Relaxed structures from a DFT study of interstitial H near the interface of SiO2 on Si(110)

They can include metastable forms and reference structures, such as a clean host or a free molecule. Learned potentials proposed many of the starting structures, and made any amorphous part.

A periodic cell (H7O73Si152, net moment 1 μB), relaxed in r2SCAN:
232
Lattice="10.8886 0 0 0 11.5491 0 -0.1241 0.8352 31.0585" pbc="T T T"
Si 1.526 4.109 0.529
Si 1.517 0.34 0.613
Si 7.934 2.172 0.629
Si 7.977 6.104 0.635
Si 2.879 6.051 0.658
Si 1.448 7.894 0.683
Si 2.72 9.877 0.711
Si 2.918 2.221 0.757
Si 8.013 9.97 0.794
Si 6.597 0.251 0.859
Si 6.692 4.154 0.851
Si 6.686 8.046 0.854
H 10.414 9.66 1.075
Si 9.513 2.215 2.434
Si 0.043 4.125 2.435
Si 0.054 0.344 2.508
Si 9.527 6.044 2.456
Si 9.648 9.91 2.474
Si 0.057 7.908 2.601
Si 4.074 6.051 2.689
Si 3.996 9.893 2.694
Si 5.329 0.272 2.784
Si 4.048 2.231 2.791
Si 5.411 4.134 2.78
Si 5.387 8.002 2.773
Si 8.194 2.203 4.448
Si 1.312 0.296 4.523
Si 1.293 4.137 4.48
Si 8.197 6.047 4.46
Si 8.204 9.897 4.533
Si 6.838 0.271 4.565
Si 2.647 2.222 4.628
Si 6.843 4.127 4.599
Si 2.679 6.039 4.565
Si 1.33 7.957 4.58
Si 6.842 7.979 4.59
Si 2.648 9.904 4.587
Si 9.507 2.201 6.418
Si 10.855 4.132 6.429
Si 9.502 6.055 6.433
Si -0.025 0.28 6.46
Si 5.446 0.276 6.474
Si 4.076 2.207 6.494
Si 5.45 4.124 6.496
Si 4.079 6.043 6.465
Si -0.026 7.97 6.493
Si 5.441 7.975 6.488
Si 4.071 9.903 6.471
Si 9.517 9.901 6.477
Si 1.353 0.275 8.38
Si 6.785 0.275 8.403
Si 2.713 2.201 8.406
Si 8.146 2.2 8.354
Si 1.347 4.126 8.354
Si 6.79 4.124 8.417
Si 2.715 6.048 8.386
Si 8.14 6.054 8.364
Si 1.356 7.973 8.402
Si 6.78 7.976 8.42
Si 2.717 9.9 8.405
Si 8.144 9.899 8.394
Si 4.062 2.199 10.332
Si 9.513 2.196 10.275
Si -0.02 4.127 10.278
Si 5.424 4.124 10.333
Si 4.067 6.05 10.316
Si 9.51 6.054 10.282
Si -0.008 7.974 10.325
Si 5.426 7.976 10.349
Si 4.064 9.897 10.343
Si 9.517 9.894 10.309
Si -0.014 11.82 10.304
Si 5.423 11.822 10.325
Si 2.684 2.196 12.238
Si 8.147 2.193 12.198
Si 1.335 4.13 12.209
Si 6.792 4.124 12.244
Si 2.703 6.051 12.232
Si 8.151 6.053 12.208
Si 8.163 9.894 12.235
Si 1.334 11.813 12.24
Si 6.794 11.81 12.234
Si 1.341 7.975 12.265
Si 6.79 7.982 12.276
Si 2.703 9.898 12.274
Si 4.072 2.18 14.132
Si 9.523 2.189 14.101
Si -0.025 4.12 14.129
Si 4.085 6.065 14.139
Si 9.502 6.057 14.129
Si 5.422 11.819 14.149
Si 5.414 4.11 14.158
Si -0.018 7.973 14.199
Si 5.42 7.991 14.21
Si 4.041 9.901 14.226
Si 9.501 9.888 14.174
Si -0.02 11.812 14.169
Si 8.209 2.195 16.031
Si 1.457 4.101 15.962
Si 8.073 6.048 15.994
Si 2.714 6.061 16.033
Si 2.77 2.16 16.074
Si 6.784 4.09 16.066
Si 8.079 9.902 16.057
Si 1.323 11.843 16.112
Si 6.783 11.85 16.062
Si 1.301 7.963 16.165
Si 6.706 7.984 16.193
Si 2.671 9.894 16.179
Si 9.499 5.934 17.817
Si 9.63 2.323 17.934
Si 0.169 4.186 17.861
Si 4.117 2.176 18.02
Si 5.451 4.105 18.02
Si 4.024 5.979 17.973
Si 10.681 7.956 18.014
Si 9.416 9.955 17.962
Si -0.051 11.815 18.048
Si 5.454 11.791 18.004
Si 5.281 7.932 18.155
Si 3.989 9.969 18.166
O 8.58 2.756 19.136
O 8.587 5.511 19.135
H 3.211 2.182 19.209
O 0.993 4.33 19.299
O 3.085 5.942 19.325
O 6.427 11.701 19.332
O 6.363 4.132 19.404
O 8.53 10.077 19.354
O 0.857 11.603 19.408
O 6.093 7.655 19.583
O 3.127 10.279 19.551
Si 7.95 4.135 19.716
Si 1.894 5.325 20.216
Si 0.275 7.918 20.302
Si 7.428 10.836 20.256
Si 1.764 10.655 20.363
O 1.024 6.556 20.798
O 1.056 9.262 20.767
H 9.836 7.942 20.944
Si 6.1 8.168 21.111
O 6.651 9.691 21.098
O 8.288 4.115 21.271
O 8.091 11.883 21.294
O 2.49 4.501 21.459
O 1.959 11.459 21.74
O 4.612 8.198 21.769
O 6.971 7.185 22.081
O 3.099 2.095 22.385
O 4.947 3.983 22.359
Si 3.352 3.686 22.526
Si 8.731 4.594 22.728
Si 7.697 0.832 22.782
O 6.607 2.017 22.782
O 9.189 6.155 22.795
Si 2.083 0.972 22.949
O 9.969 3.712 23.244
Si 8.095 7.261 23.266
O 0.704 1.681 23.421
Si 6.081 3.417 23.384
Si 4.426 8.325 23.375
O 8.407 8.857 23.418
O 6.998 11.158 23.54
O 9.024 1.269 23.567
O 7.369 4.377 23.602
O 3.188 9.274 23.746
Si 10.209 2.282 23.967
O 4.097 6.856 23.995
O 5.806 8.912 24.003
O 2.928 4.058 24.055
Si 7.213 9.703 24.161
O 2.673 11.765 24.258
H 0.344 9.199 24.609
O 0.764 10.061 24.592
Si 2.363 10.248 24.746
O 5.338 3.277 24.828
O 7.826 6.848 24.831
Si 3.889 3.802 25.345
Si 3.607 6.704 25.538
O 10.128 2.528 25.575
O 2.009 6.994 25.661
O 7.573 9.92 25.72
O 10.293 7.162 25.896
O 9.079 4.883 26.116
O 3.99 5.236 26.101
Si 8.815 6.478 26.065
H 6.643 0.724 26.16
O 3.253 2.682 26.304
O 2.829 9.986 26.281
O 4.393 7.848 26.354
Si 9.466 3.438 26.738
Si 0.796 7.047 26.727
Si 6.741 10.92 26.705
O 5.277 10.309 26.917
Si 4.067 9.277 27.045
O 8.127 2.801 27.403
O 8.153 7.043 27.423
O 1.374 1.297 27.586
Si 2.644 2.278 27.732
O 0.876 5.752 27.662
O 0.956 8.303 27.717
O 10.473 3.583 28.002
O 7.459 10.941 28.146
O 9.861 12.05 28.332
O 2.172 3.627 28.503
O 9.637 9.455 28.545
O 3.737 1.49 28.632
Si 0.792 4.463 28.607
O 3.866 8.899 28.61
O 7.392 4.958 28.709
O 5.927 2.852 28.844
Si 7.453 3.359 28.769
Si 7.429 6.557 28.777
O 5.92 7.148 28.848
Si 0.531 12.126 28.759
Si 0.311 9.188 28.888
O 1.085 10.613 28.943
Si 8.883 10.859 28.851
Si 4.765 7.992 29.614
Si 4.802 2.079 29.694
O 8.296 2.911 30.092
O 8.304 6.994 30.084
O 0.66 1.339 30.187
O 0.554 4.875 30.154
O 3.773 6.984 30.408
O 0.439 8.514 30.351
O 8.691 10.999 30.434
O 5.51 0.918 30.565
O 5.512 8.991 30.64
H 3.535 10.704 30.624
O 4.016 3.077 30.697
H 5.611 5.052 30.776

A periodic cell (H7O73Si152, charge +1), relaxed in r2SCAN:
232
Lattice="10.8886 0 0 0 11.5491 0 -0.1241 0.8352 31.0585" pbc="T T T"
Si 1.531 4.081 0.513
Si 1.504 0.32 0.59
Si 7.967 2.082 0.619
Si 8.15 5.78 0.636
Si 1.44 7.896 0.644
Si 2.857 6.037 0.67
Si 2.716 9.872 0.69
Si 6.616 0.185 0.834
Si 2.92 2.194 0.752
Si 6.66 4.009 0.829
Si 8.132 9.961 0.788
Si 6.507 8.306 0.89
H 7.126 6.858 1.175
Si 9.515 2.179 2.441
Si 0.079 4.07 2.441
Si 0.035 0.287 2.488
Si 9.607 6.007 2.488
Si 0.026 7.96 2.538
Si 9.56 9.898 2.629
Si 4.055 6.037 2.684
Si 3.921 9.941 2.715
Si 5.339 0.258 2.768
Si 4.044 2.217 2.784
Si 5.407 4.124 2.78
Si 5.277 8.048 2.821
Si 8.183 6.034 4.443
Si 1.278 0.291 4.523
Si 8.188 2.187 4.452
Si 1.304 4.112 4.492
Si 1.301 7.957 4.537
Si 6.814 0.269 4.577
Si 2.649 2.196 4.63
Si 6.839 4.111 4.596
Si 2.66 6.036 4.563
Si 6.826 7.976 4.573
Si 2.605 9.911 4.616
Si 8.18 9.902 4.552
Si 9.491 2.198 6.428
Si 10.845 4.124 6.428
Si 9.491 6.051 6.422
Si 5.428 0.27 6.486
Si 10.843 0.28 6.466
Si 4.064 2.196 6.503
Si 5.435 4.118 6.491
Si 4.062 6.038 6.463
Si 5.428 7.965 6.483
Si 10.852 7.965 6.473
Si 4.057 9.895 6.478
Si 9.504 9.895 6.49
Si 1.343 0.271 8.381
Si 6.775 0.269 8.41
Si 2.699 2.199 8.411
Si 8.13 2.198 8.361
Si 1.334 4.123 8.357
Si 6.774 4.122 8.416
Si 2.704 6.043 8.388
Si 8.128 6.048 8.358
Si 1.344 7.967 8.39
Si 6.769 7.971 8.418
Si 2.705 9.893 8.411
Si 8.132 9.893 8.403
Si 4.052 2.197 10.335
Si 9.503 2.194 10.279
Si -0.03 4.125 10.282
Si 5.412 4.123 10.335
Si 4.056 6.048 10.318
Si 9.501 6.051 10.278
Si -0.018 7.969 10.319
Si 5.416 7.973 10.349
Si 4.054 9.894 10.347
Si 9.509 9.891 10.313
Si -0.024 11.817 10.306
Si 5.412 11.819 10.329
Si 2.676 2.195 12.242
Si 8.139 2.192 12.204
Si 1.328 4.129 12.211
Si 6.785 4.123 12.245
Si 2.694 6.051 12.235
Si 8.143 6.052 12.206
Si 8.155 9.893 12.238
Si 1.327 11.813 12.243
Si 6.786 11.809 12.238
Si 1.333 7.974 12.262
Si 6.783 7.981 12.276
Si 2.695 9.897 12.277
Si 4.067 2.18 14.135
Si 9.517 2.19 14.107
Si -0.03 4.121 14.133
Si 4.081 6.066 14.139
Si 9.498 6.057 14.125
Si 5.409 4.11 14.16
Si -0.024 7.973 14.198
Si 5.415 7.992 14.212
Si 4.036 9.901 14.228
Si 9.496 9.889 14.175
Si -0.026 11.813 14.173
Si 5.416 11.819 14.153
Si 8.204 2.198 16.038
Si 1.456 4.104 15.964
Si 8.07 6.05 15.991
Si 2.713 6.063 16.035
Si 2.767 2.162 16.077
Si 6.78 4.093 16.068
Si 8.076 9.904 16.058
Si 1.321 11.846 16.115
Si 6.78 11.852 16.066
Si 1.3 7.965 16.164
Si 6.704 7.986 16.194
Si 2.668 9.896 16.181
Si 9.499 5.94 17.812
Si 9.628 2.328 17.941
Si 0.168 4.191 17.864
Si 4.114 2.178 18.024
Si 5.448 4.108 18.026
Si 4.025 5.984 17.976
Si 10.681 7.961 18.014
Si 9.417 9.958 17.961
Si 5.453 11.794 18.011
Si -0.053 11.82 18.052
Si 5.284 7.936 18.162
Si 3.989 9.97 18.168
O 8.584 2.765 19.146
O 8.579 5.521 19.125
H 3.204 2.184 19.209
O 0.994 4.336 19.3
O 3.08 5.955 19.323
O 6.429 11.706 19.337
O 6.362 4.134 19.408
O 8.528 10.077 19.352
O 0.855 11.606 19.411
O 6.096 7.666 19.592
O 3.122 10.275 19.551
Si 7.95 4.146 19.717
Si 1.893 5.332 20.216
Si 0.273 7.922 20.304
Si 7.433 10.841 20.258
Si 1.763 10.657 20.364
O 1.02 6.56 20.802
O 1.05 9.267 20.776
H 9.831 7.945 20.941
Si 6.105 8.183 21.118
O 6.663 9.702 21.112
O 8.296 4.145 21.271
O 8.102 11.881 21.298
O 2.5 4.509 21.455
O 1.966 11.461 21.742
O 4.617 8.227 21.775
O 6.965 7.203 22.105
O 3.121 2.102 22.375
O 4.962 3.996 22.357
Si 3.368 3.694 22.516
Si 8.741 4.614 22.729
Si 7.714 0.843 22.782
O 6.624 2.027 22.769
O 9.189 6.178 22.819
Si 2.101 0.984 22.941
O 9.987 3.737 23.241
Si 8.089 7.277 23.286
O 0.728 1.701 23.417
Si 6.098 3.424 23.375
Si 4.433 8.345 23.379
O 8.403 8.871 23.455
O 9.046 1.29 23.553
O 7.384 4.383 23.608
O 7.025 11.186 23.578
O 3.175 9.267 23.757
Si 10.229 2.301 23.951
O 2.945 4.063 24.049
O 4.128 6.866 23.99
O 5.796 8.952 24.029
Si 7.213 9.727 24.192
O 2.692 11.779 24.255
H 0.373 9.22 24.455
O 0.771 10.073 24.637
Si 2.373 10.267 24.746
O 5.356 3.271 24.821
O 7.817 6.857 24.855
Si 3.91 3.803 25.332
Si 3.618 6.695 25.52
O 10.145 2.539 25.564
O 2.013 6.952 25.622
O 7.567 9.926 25.76
O 10.291 7.162 25.918
O 9.075 4.887 26.131
O 4.019 5.235 26.094
Si 8.815 6.481 26.073
H 6.647 0.717 26.284
O 3.272 2.692 26.303
O 2.858 10.024 26.284
O 4.373 7.845 26.361
Si 9.479 3.438 26.726
Si 0.817 7.031 26.701
Si 6.752 10.896 26.782
O 5.296 10.275 27.016
Si 4.058 9.271 27.055
O 8.14 2.799 27.399
O 8.15 7.03 27.448
O 1.39 1.3 27.57
Si 2.662 2.28 27.721
O 0.891 5.75 27.663
O 1.034 8.293 27.677
O 10.484 3.575 27.996
O 7.481 10.883 28.231
O 9.875 12.024 28.326
O 2.185 3.617 28.516
O 9.694 9.417 28.474
O 3.756 1.482 28.619
Si 0.802 4.455 28.596
O 3.831 8.862 28.619
Si 0.55 12.119 28.733
Si 7.487 3.332 28.777
O 7.46 4.94 28.793
Si 7.412 6.538 28.781
O 5.889 7.084 28.84
Si 0.368 9.174 28.832
Si 8.943 10.802 28.849
O 5.955 2.848 28.869
O 1.118 10.61 28.922
Si 4.745 7.951 29.591
Si 4.824 2.046 29.685
O 8.335 2.843 30.089
O 0.547 4.865 30.148
O 8.232 7.047 30.127
O 0.663 1.333 30.164
O 0.467 8.499 30.301
O 3.784 6.974 30.446
O 5.542 0.865 30.534
O 8.877 10.871 30.468
O 5.559 8.96 30.578
H 3.575 10.695 30.641
O 4.043 3.019 30.717
H 5.626 5.028 30.734

A periodic cell (H7O73Si152, charge +1), relaxed in r2SCAN:
232
Lattice="10.8886 0 0 0 11.5491 0 -0.1241 0.8352 31.0585" pbc="T T T"
Si 1.506 4.085 0.511
Si 1.515 0.31 0.624
Si 7.944 2.149 0.602
Si 2.819 6.046 0.642
Si 7.955 6.051 0.642
Si 2.914 2.197 0.75
Si 1.404 7.926 0.673
Si 2.736 9.864 0.712
Si 6.65 0.199 0.768
Si 6.658 4.107 0.828
Si 6.635 7.967 0.894
Si 8.005 9.851 0.899
Si 9.497 2.19 2.427
Si 0.031 4.098 2.424
Si 0.018 0.297 2.491
Si 9.514 6.018 2.451
Si -0.005 7.934 2.569
Si 9.558 9.899 2.638
Si 5.377 0.218 2.731
Si 4.022 6.025 2.677
Si 3.996 9.871 2.698
Si 4.065 2.182 2.767
Si 5.385 4.113 2.763
Si 5.346 7.962 2.806
Si 8.176 2.189 4.443
Si 1.291 0.27 4.511
Si 1.286 4.102 4.467
Si 8.184 6.025 4.46
Si 1.302 7.953 4.545
Si 6.817 0.261 4.568
Si 2.648 2.184 4.604
Si 6.819 4.113 4.585
Si 2.643 6.022 4.56
Si 6.822 7.949 4.606
Si 2.636 9.89 4.583
Si 8.169 9.884 4.564
Si 9.49 2.186 6.416
Si 10.85 4.107 6.422
Si 9.497 6.034 6.427
Si 5.422 0.264 6.474
Si 10.848 0.266 6.456
Si 4.055 2.19 6.49
Si 5.428 4.11 6.487
Si 4.053 6.029 6.459
Si 5.42 7.956 6.499
Si 10.851 7.955 6.478
Si 4.054 9.887 6.474
Si 9.505 9.884 6.493
Si 1.34 0.264 8.379
Si 6.77 0.263 8.401
Si 2.698 2.19 8.406
Si 8.13 2.188 8.354
Si 1.334 4.111 8.354
Si 6.773 4.113 8.41
Si 2.701 6.034 8.387
Si 8.131 6.039 8.36
Si 1.344 7.959 8.393
Si 6.768 7.96 8.425
Si 2.702 9.887 8.407
Si 8.127 9.886 8.403
Si 4.053 2.19 10.33
Si 9.501 2.187 10.276
Si -0.031 4.117 10.279
Si 5.414 4.115 10.332
Si 4.056 6.04 10.317
Si 9.5 6.044 10.28
Si -0.02 7.964 10.32
Si 4.054 9.888 10.344
Si 9.507 9.885 10.312
Si -0.026 11.812 10.304
Si 5.412 11.813 10.325
Si 5.415 7.965 10.355
Si 2.677 2.191 12.239
Si 8.139 2.187 12.203
Si 1.327 4.124 12.21
Si 6.785 4.118 12.243
Si 2.694 6.045 12.234
Si 8.143 6.047 12.209
Si 8.155 9.889 12.239
Si 1.327 11.808 12.241
Si 6.786 11.804 12.235
Si 1.333 7.969 12.262
Si 6.783 7.976 12.28
Si 2.695 9.892 12.276
Si 4.068 2.177 14.133
Si 9.517 2.186 14.108
Si -0.029 4.118 14.133
Si 4.081 6.063 14.139
Si 9.498 6.054 14.127
Si 5.41 4.107 14.159
Si -0.023 7.971 14.199
Si 5.415 7.989 14.215
Si 4.036 9.899 14.228
Si 9.497 9.886 14.176
Si -0.025 11.81 14.173
Si 5.417 11.816 14.152
Si 8.204 2.195 16.041
Si 1.457 4.103 15.964
Si 8.072 6.049 15.994
Si 2.716 6.062 16.037
Si 2.768 2.161 16.076
Si 6.782 4.091 16.068
Si 8.076 9.902 16.06
Si 1.322 11.845 16.116
Si 6.777 11.849 16.067
Si 1.303 7.964 16.164
Si 6.705 7.985 16.198
Si 2.671 9.895 16.185
Si 9.501 5.941 17.815
Si 9.629 2.33 17.944
Si 0.17 4.191 17.864
Si 4.114 2.18 18.023
Si 5.451 4.108 18.025
Si 4.03 5.984 17.979
Si 10.685 7.963 18.015
Si 9.418 9.96 17.962
Si 5.451 11.795 18.015
Si -0.052 11.821 18.052
Si 5.287 7.936 18.168
Si 3.987 9.969 18.177
O 8.584 5.523 19.131
H 3.205 2.187 19.21
O 8.592 2.767 19.156
O 0.994 4.337 19.303
O 3.087 5.95 19.328
O 6.432 11.714 19.339
O 6.366 4.134 19.408
O 8.533 10.082 19.356
O 0.851 11.605 19.418
O 6.104 7.671 19.598
O 3.115 10.267 19.563
Si 7.952 4.149 19.72
Si 1.898 5.33 20.217
Si 0.275 7.918 20.303
Si 7.437 10.849 20.257
Si 1.755 10.656 20.371
O 1.03 6.562 20.805
O 1.035 9.271 20.799
H 9.832 7.934 20.94
Si 6.12 8.191 21.122
O 6.667 9.713 21.117
O 8.288 4.154 21.278
O 8.107 11.886 21.303
O 2.501 4.501 21.456
O 4.637 8.227 21.79
O 1.945 11.459 21.757
O 6.993 7.223 22.109
O 3.128 2.099 22.39
O 4.967 3.997 22.36
Si 3.373 3.695 22.52
Si 8.742 4.624 22.732
Si 7.721 0.849 22.785
O 6.638 2.037 22.778
O 9.205 6.183 22.82
Si 2.103 0.986 22.951
O 9.984 3.738 23.24
Si 8.116 7.293 23.29
O 0.732 1.704 23.433
Si 6.104 3.432 23.381
Si 4.459 8.348 23.393
O 8.428 8.893 23.465
O 9.061 1.28 23.555
O 7.386 4.396 23.617
O 7.031 11.197 23.591
O 3.206 9.279 23.765
Si 10.229 2.309 23.956
O 4.159 6.871 24.008
O 5.821 8.955 24.049
H 0.352 9.634 23.962
O 2.952 4.072 24.051
Si 7.231 9.738 24.203
O 2.676 11.762 24.26
O 5.357 3.268 24.825
O 0.796 9.905 24.768
Si 2.379 10.246 24.765
O 7.842 6.875 24.855
Si 3.913 3.806 25.335
Si 3.636 6.696 25.533
O 10.135 2.545 25.568
O 2.031 6.945 25.617
O 7.583 9.957 25.776
O 10.299 7.179 25.966
O 9.083 4.901 26.143
O 4.035 5.234 26.103
Si 8.822 6.497 26.089
O 3.258 2.692 26.294
O 2.847 10.028 26.307
H 6.677 0.746 26.357
O 4.373 7.852 26.383
Si 9.468 3.446 26.732
Si 0.839 7.001 26.695
Si 6.741 10.904 26.795
O 5.284 10.297 26.995
Si 4.054 9.278 27.075
O 8.123 2.802 27.386
O 8.123 7.054 27.438
O 1.354 1.312 27.559
O 0.9 5.678 27.598
Si 2.65 2.27 27.711
O 1.123 8.181 27.775
O 10.467 3.547 28.01
O 9.759 9.394 28.316
O 7.469 10.835 28.269
O 9.851 12.012 28.42
O 2.176 3.59 28.527
O 3.737 1.455 28.597
Si 0.795 4.431 28.59
O 3.845 8.906 28.641
O 7.388 4.953 28.727
Si 8.964 10.717 28.746
Si 0.562 12.118 28.742
O 5.926 2.836 28.831
Si 7.449 3.353 28.752
Si 7.403 6.553 28.782
Si 0.417 9.168 28.792
O 1.147 10.607 28.837
O 5.889 7.129 28.863
Si 4.739 7.979 29.627
Si 4.805 2.036 29.661
O 8.307 2.891 30.065
O 0.546 4.874 30.129
O 8.276 7.018 30.089
O 0.672 1.282 30.186
O 3.732 6.979 30.41
O 0.284 8.704 30.36
O 5.545 0.86 30.497
O 8.946 10.475 30.469
H 3.533 10.691 30.612
O 4.016 2.998 30.693
H 5.584 5.015 30.749
O 5.496 8.965 30.662
H 9.612 9.763 30.653

A periodic cell (H7O73Si152, charge +1), relaxed in r2SCAN:
232
Lattice="10.8886 0 0 0 11.5491 0 -0.1241 0.8352 31.0585" pbc="T T T"
Si 1.483 4.083 0.535
Si 7.797 9.922 0.528
Si 1.534 0.316 0.581
Si 7.949 2.172 0.611
Si 7.975 6.084 0.616
Si 1.467 7.894 0.628
Si 2.851 6.005 0.656
Si 2.747 9.866 0.68
Si 6.563 0.3 0.837
Si 2.907 2.221 0.76
Si 6.688 4.138 0.84
Si 6.589 7.95 0.816
H 8.632 9.68 1.827
Si 9.493 2.202 2.442
Si 0.021 4.114 2.439
Si 0.065 0.346 2.48
Si 9.513 6.043 2.452
Si 0.077 7.897 2.557
Si 4.072 6.037 2.678
Si 3.989 9.884 2.686
Si 5.338 0.248 2.791
Si 4.054 2.216 2.785
Si 5.416 4.122 2.777
Si 5.381 8.001 2.788
Si 9.785 9.899 2.907
Si 1.314 0.283 4.53
Si 8.193 2.199 4.463
Si 1.288 4.126 4.479
Si 8.199 6.038 4.467
Si 6.832 0.277 4.59
Si 2.651 2.215 4.624
Si 6.84 4.122 4.601
Si 2.682 6.024 4.561
Si 1.336 7.948 4.566
Si 6.842 7.961 4.605
Si 2.653 9.895 4.587
Si 8.19 9.898 4.646
Si 9.508 2.197 6.431
Si 10.861 4.125 6.436
Si 9.505 6.046 6.44
Si -0.021 0.28 6.475
Si 5.436 0.273 6.493
Si 4.069 2.202 6.503
Si 5.448 4.118 6.5
Si 4.075 6.036 6.47
Si -0.019 7.958 6.492
Si 5.436 7.968 6.5
Si 4.068 9.896 6.48
Si 9.533 9.895 6.558
Si 1.359 0.274 8.393
Si 6.782 0.273 8.419
Si 2.714 2.201 8.419
Si 8.145 2.196 8.365
Si 1.348 4.122 8.364
Si 6.788 4.12 8.424
Si 2.718 6.041 8.395
Si 8.14 6.048 8.371
Si 1.36 7.965 8.406
Si 6.778 7.968 8.433
Si 2.716 9.894 8.414
Si 8.136 9.894 8.443
Si 4.064 2.198 10.344
Si 9.513 2.194 10.286
Si -0.02 4.125 10.287
Si 5.426 4.121 10.343
Si 4.068 6.045 10.326
Si 9.51 6.051 10.289
Si -0.008 7.969 10.331
Si 9.521 9.891 10.339
Si -0.014 11.819 10.315
Si 5.421 11.82 10.338
Si 5.424 7.972 10.361
Si 4.064 9.894 10.351
Si 2.684 2.196 12.248
Si 8.147 2.192 12.208
Si 1.335 4.129 12.216
Si 2.703 6.049 12.239
Si 8.151 6.052 12.215
Si 1.337 11.813 12.25
Si 6.795 11.809 12.245
Si 6.795 4.123 12.253
Si 1.343 7.973 12.271
Si 6.792 7.981 12.285
Si 2.703 9.897 12.281
Si 8.163 9.893 12.256
Si 4.074 2.18 14.141
Si 9.524 2.189 14.11
Si -0.024 4.12 14.136
Si 4.088 6.065 14.143
Si 9.505 6.057 14.133
Si 5.415 4.11 14.166
Si -0.017 7.973 14.205
Si 5.419 7.992 14.216
Si 4.042 9.902 14.232
Si 9.505 9.889 14.188
Si -0.019 11.814 14.178
Si 5.422 11.819 14.158
Si 8.209 2.197 16.038
Si 1.461 4.102 15.965
Si 2.717 6.062 16.035
Si 8.073 6.05 15.995
Si 2.772 2.161 16.082
Si 6.785 4.093 16.074
Si 8.08 9.904 16.065
Si 1.325 11.845 16.12
Si 6.784 11.852 16.069
Si 1.306 7.964 16.169
Si 6.709 7.987 16.196
Si 2.673 9.897 16.184
Si 9.502 5.939 17.815
Si 9.631 2.326 17.939
Si 0.169 4.19 17.861
Si 4.119 2.179 18.029
Si 5.451 4.11 18.031
Si 4.027 5.985 17.975
Si 10.686 7.958 18.017
Si 9.419 9.954 17.967
Si 5.457 11.796 18.014
Si -0.052 11.817 18.055
Si 5.284 7.937 18.157
Si 3.992 9.973 18.171
O 8.582 2.762 19.14
O 8.584 5.519 19.128
H 3.209 2.183 19.215
O 0.994 4.336 19.296
O 3.077 5.962 19.317
O 6.437 11.707 19.335
O 6.366 4.137 19.412
O 8.529 10.068 19.356
O 0.857 11.604 19.413
O 6.097 7.666 19.585
O 3.126 10.278 19.553
Si 7.954 4.144 19.717
Si 1.894 5.332 20.211
Si 0.276 7.92 20.307
Si 7.435 10.837 20.258
Si 1.765 10.656 20.366
O 1.021 6.557 20.804
O 1.056 9.264 20.776
H 9.835 7.946 20.945
Si 6.096 8.182 21.111
O 6.652 9.702 21.109
O 8.307 4.134 21.269
O 8.11 11.873 21.298
O 2.504 4.502 21.442
O 1.961 11.46 21.744
O 4.605 8.221 21.761
O 6.957 7.2 22.093
O 4.965 3.99 22.343
O 3.122 2.097 22.371
Si 3.371 3.689 22.504
Si 8.744 4.611 22.727
Si 7.717 0.84 22.779
O 6.626 2.022 22.757
O 9.185 6.178 22.806
Si 2.1 0.983 22.942
O 9.99 3.74 23.245
Si 8.08 7.273 23.274
O 0.729 1.703 23.422
Si 6.099 3.418 23.363
Si 4.413 8.339 23.365
O 8.388 8.869 23.452
O 9.047 1.291 23.55
O 7.384 4.377 23.599
O 7.023 11.186 23.575
O 3.154 9.26 23.741
Si 10.229 2.302 23.954
O 2.946 4.065 24.034
O 4.105 6.859 23.972
O 5.775 8.954 24.011
Si 7.194 9.722 24.184
O 2.692 11.774 24.253
H 0.358 9.229 24.458
O 0.763 10.079 24.636
Si 2.366 10.262 24.74
O 5.354 3.264 24.807
O 7.797 6.846 24.834
Si 3.909 3.799 25.315
Si 3.605 6.684 25.505
O 10.137 2.538 25.566
O 2 6.935 25.625
O 7.529 9.919 25.757
O 10.273 7.157 25.89
O 9.057 4.882 26.122
O 4.016 5.229 26.081
Si 8.795 6.477 26.056
O 3.263 2.686 26.277
O 4.371 7.835 26.334
O 2.859 10.014 26.272
H 6.562 12.245 26.263
Si 9.459 3.436 26.724
Si 0.791 7.033 26.688
Si 6.71 10.885 26.778
Si 4.036 9.24 27.059
O 5.281 10.236 27.081
O 8.122 2.784 27.39
O 8.124 7.045 27.414
O 1.371 1.311 27.548
O 1.006 8.307 27.649
Si 2.637 2.299 27.695
O 0.837 5.772 27.676
O 10.456 3.579 27.998
O 7.477 10.916 28.21
O 9.876 12.045 28.333
O 2.159 3.643 28.471
O 9.688 9.434 28.477
O 3.718 1.513 28.616
Si 0.772 4.466 28.594
O 3.765 8.793 28.603
O 7.426 4.945 28.729
Si 0.556 12.127 28.725
O 5.922 2.868 28.843
Si 7.458 3.345 28.754
Si 7.41 6.544 28.761
O 5.881 7.087 28.841
Si 0.366 9.181 28.821
Si 8.94 10.821 28.822
O 1.119 10.616 28.902
Si 4.677 7.88 29.582
Si 4.772 2.115 29.671
O 8.297 2.872 30.079
O 8.279 7.016 30.067
O 0.684 1.329 30.161
O 0.535 4.851 30.153
O 0.474 8.515 30.294
O 3.7 6.851 30.37
O 8.814 10.891 30.45
O 5.461 0.953 30.563
H 3.563 10.71 30.597
O 3.987 3.108 30.681
O 5.366 8.873 30.656
H 5.611 5.034 30.764
